Relaxed structures from a DFT study of As on N's site next to P on N's site in GaN (P63mc)

They can include metastable forms, forms that only their symmetry keeps from distorting, and reference structures, such as a clean host or a free molecule. Many lattices were held, and may come from another functional. Learned potentials proposed many of the starting structures, and made any amorphous part.

A supercell with the defect (1 As, 78 Ga, 76 N and 1 P atoms, charge +2), relaxed in r2SCAN:
156
Lattice="11.1438 -2.7574 5.1846 -1.592 -8.2721 10.3692 6.3679 -5.5148 -10.3692" pbc="T T T"
N 7.962 -6.445 -8.419
Ga 6.359 -7.354 -7.793
N 9.562 -7.375 -5.873
N 6.361 -7.333 -5.85
N 12.753 -7.361 -5.82
N 4.739 -4.586 -5.837
Ga 7.972 -6.467 -5.27
Ga 6.394 -9.148 -5.186
Ga 11.14 -6.466 -5.246
Ga 4.782 -6.421 -5.188
N 7.972 -6.478 -3.325
N 11.127 -6.471 -3.301
N 6.335 -3.649 -3.31
N 6.377 -9.187 -3.234
N 9.55 -9.212 -3.241
N 12.732 -9.192 -3.222
N 15.913 -9.192 -3.232
N 4.791 -6.43 -3.23
N 3.182 -3.683 -3.221
Ga 7.979 -4.577 -3.015
Ga 4.784 -10.085 -2.588
Ga 7.958 -10.119 -2.596
Ga 11.144 -10.119 -2.597
Ga 14.328 -10.109 -2.59
Ga 9.545 -7.38 -2.608
Ga 12.71 -7.357 -2.589
Ga 15.894 -7.357 -2.602
Ga 6.385 -7.348 -2.607
Ga 4.792 -4.595 -2.614
As 8.322 -4.653 -0.721
P 10.779 -4.652 -0.702
N 6.343 -12.888 -0.618
N 7.928 -10.166 -0.644
N 4.755 -10.13 -0.64
N 11.169 -10.148 -0.648
N 14.349 -10.104 -0.641
N 9.551 -7.559 -0.644
N 6.358 -7.407 -0.644
N 12.733 -7.398 -0.63
N 3.204 -7.345 -0.634
N 4.83 -4.593 -0.647
N 3.186 -1.85 -0.632
Ga 7.937 -11.982 0.006
Ga 11.141 -11.955 -0.003
Ga 4.777 -11.944 0.048
Ga 14.34 -11.924 -0.002
Ga 9.553 -9.347 0.002
Ga 3.184 -9.186 0.004
Ga 6.34 -9.246 -0.007
Ga 12.758 -9.239 0.002
Ga 4.8 -6.444 0.014
Ga 14.297 -6.441 0.01
Ga 3.185 -3.688 0.004
Ga 1.584 -0.938 0.01
Ga 7.984 -6.771 0.141
Ga 11.108 -6.727 0.122
Ga 6.226 -3.521 0.105
N 9.565 -14.717 1.94
N 11.149 -11.952 1.945
N 6.353 -9.195 1.938
N 9.558 -9.218 1.947
N 3.197 -3.693 1.943
N 7.954 -11.96 1.957
N 4.765 -11.946 1.982
N 14.336 -11.943 1.95
N 3.168 -9.191 1.956
N 12.747 -9.204 1.954
N 7.966 -6.494 2.043
N 11.138 -6.486 2.034
N 1.594 -6.434 1.958
N 4.782 -6.439 1.961
N 6.365 -3.673 1.996
N 9.557 -3.597 2.206
Ga 6.354 -12.881 2.574
Ga 9.561 -12.876 2.564
Ga 12.743 -12.847 2.589
Ga 4.762 -10.102 2.585
Ga 7.949 -10.104 2.558
Ga 11.153 -10.116 2.588
Ga 14.343 -10.109 2.597
Ga 3.179 -7.354 2.593
Ga 6.341 -7.381 2.637
Ga 12.76 -7.384 2.625
Ga 1.594 -4.594 2.592
Ga 4.763 -4.613 2.621
Ga 7.943 -4.628 2.631
Ga 11.162 -4.63 2.642
Ga 3.19 -1.852 2.559
Ga 6.382 -1.818 2.619
Ga 9.555 -7.411 2.675
N 6.351 -12.868 4.526
N 9.572 -12.878 4.513
N 12.748 -12.867 4.535
N 4.76 -10.086 4.53
N 7.956 -10.057 4.491
N 11.151 -10.094 4.535
N 3.177 -7.349 4.546
N 1.6 -4.576 4.541
N 1.54 -10.1 4.553
N 6.357 -7.355 4.572
N 9.558 -7.362 4.597
N 12.757 -7.366 4.563
N 4.781 -4.602 4.557
N 7.953 -4.612 4.567
N 11.145 -4.616 4.574
N 14.313 -15.598 4.657
Ga 7.968 -11.902 5.008
Ga 4.733 -11.927 5.105
Ga 11.169 -11.93 5.125
Ga 12.708 -14.683 5.233
Ga 3.183 -9.179 5.188
Ga 6.363 -9.189 5.185
Ga 9.554 -9.199 5.195
Ga 12.749 -9.2 5.195
Ga 11.156 -6.451 5.205
Ga 1.618 -6.394 5.188
Ga 4.771 -6.437 5.198
Ga 7.955 -6.445 5.207
Ga 3.194 -3.679 5.181
Ga 6.37 -3.684 5.202
Ga 9.545 -3.687 5.193
N 7.969 -11.858 6.923
N 11.164 -11.924 7.079
N 3.175 -9.193 7.136
N 6.364 -9.185 7.138
N 9.557 -9.182 7.145
N 1.58 -6.443 7.136
N 4.767 -6.441 7.14
N 7.958 -6.433 7.15
N 11.154 -6.436 7.143
N 12.704 -14.694 7.171
Ga 9.529 -12.849 7.431
Ga 7.962 -10.092 7.745
Ga 12.715 -12.857 7.774
Ga 1.605 -10.124 7.793
Ga 4.778 -10.104 7.754
Ga 11.143 -10.101 7.763
Ga 3.177 -7.35 7.774
Ga -0.007 -7.334 7.814
Ga 6.365 -7.341 7.772
Ga 9.557 -7.337 7.771
N 4.771 -10.054 9.719
N 11.15 -10.057 9.728
N 7.976 -9.868 9.711
N 3.173 -7.346 9.726
N 6.368 -7.298 9.721
N 9.582 -7.275 9.722
Ga 3.156 -9.16 10.365
Ga 6.329 -9.082 10.374
Ga 9.613 -9.057 10.381
Ga 11.254 -11.811 10.464
Ga 8.017 -11.358 10.802
N 6.378 -9.182 12.329
N 9.547 -9.182 12.337
N 11.142 -11.946 12.365
Ga 7.957 -9.99 13.134
